Relaxed structures from a DFT study of gaseous InMe2(tBu); name: (tert-butyl)dimethylindium

They can include metastable forms and fragments. An ion may have rearranged or come apart. Learned potentials proposed many of the starting structures.

The neutral form of InMe2(tBu) (6 C, 15 H and 1 In atoms, singlet), relaxed in ωB97X-D3(BJ):
22
pbc="F F F"
In -0.012 0.399 -1.121
C -1.52 1.791 -1.772
H -1.634 2.611 -1.045
H -2.494 1.279 -1.838
H -1.294 2.222 -2.759
C 1.471 -0.398 -2.466
H 1.2 -1.43 -2.747
H 2.459 -0.442 -1.981
H 1.557 0.193 -3.39
C 1.416 -0.095 1.521
C 0.009 -0.284 0.943
C -0.346 -1.777 0.946
C -1.011 0.495 1.778
H 1.47 -0.472 2.562
H 2.178 -0.639 0.937
H 1.714 0.968 1.548
H 0.366 -2.371 0.347
H -0.328 -2.186 1.976
H -1.358 -1.964 0.546
H -0.786 1.575 1.8
H -2.036 0.384 1.385
H -1.021 0.141 2.828

The cation of InMe2(tBu) (6 C, 15 H and 1 In atoms, charge +1, doublet), relaxed in ωB97X-D3(BJ):
22
pbc="F F F"
In -1.295 -0.722 0.285
C -2.666 0.859 0.18
H -2.734 1.222 -0.856
H -3.656 0.51 0.507
H -2.339 1.683 0.83
C -0.603 -2.677 0.587
H -1.43 -3.309 0.94
H -0.214 -3.082 -0.358
H 0.2 -2.678 1.337
C 0.438 1.61 -1.131
C 0.867 0.477 -0.241
C 1.725 -0.588 -0.863
C 1.1 0.79 1.215
H 1.331 2.221 -1.371
H -0.287 2.281 -0.649
H 0.034 1.261 -2.094
H 1.894 -1.445 -0.196
H 2.719 -0.15 -1.084
H 1.324 -0.944 -1.826
H 0.319 1.438 1.645
H 2.05 1.355 1.309
H 1.223 -0.113 1.834

The anion of InMe2(tBu) (6 C, 15 H and 1 In atoms, charge -1, doublet), relaxed in ωB97X-D3(BJ):
22
pbc="F F F"
In -0.725 -0.15 -1.289
C -0.895 2.033 -1.707
H 0.097 2.511 -1.598
H -1.591 2.527 -1.005
H -1.253 2.227 -2.732
C 1.009 -0.968 -2.426
H 1.169 -2.04 -2.214
H 1.93 -0.423 -2.146
H 0.866 -0.855 -3.515
C 1.022 0.538 1.118
C -0.207 -0.345 0.893
C 0.139 -1.792 1.237
C -1.349 0.14 1.783
H 1.37 0.5 2.177
H 1.872 0.225 0.486
H 0.811 1.596 0.881
H 0.96 -2.174 0.605
H 0.462 -1.899 2.3
H -0.726 -2.462 1.087
H -1.629 1.183 1.55
H -2.255 -0.477 1.652
H -1.075 0.105 2.864
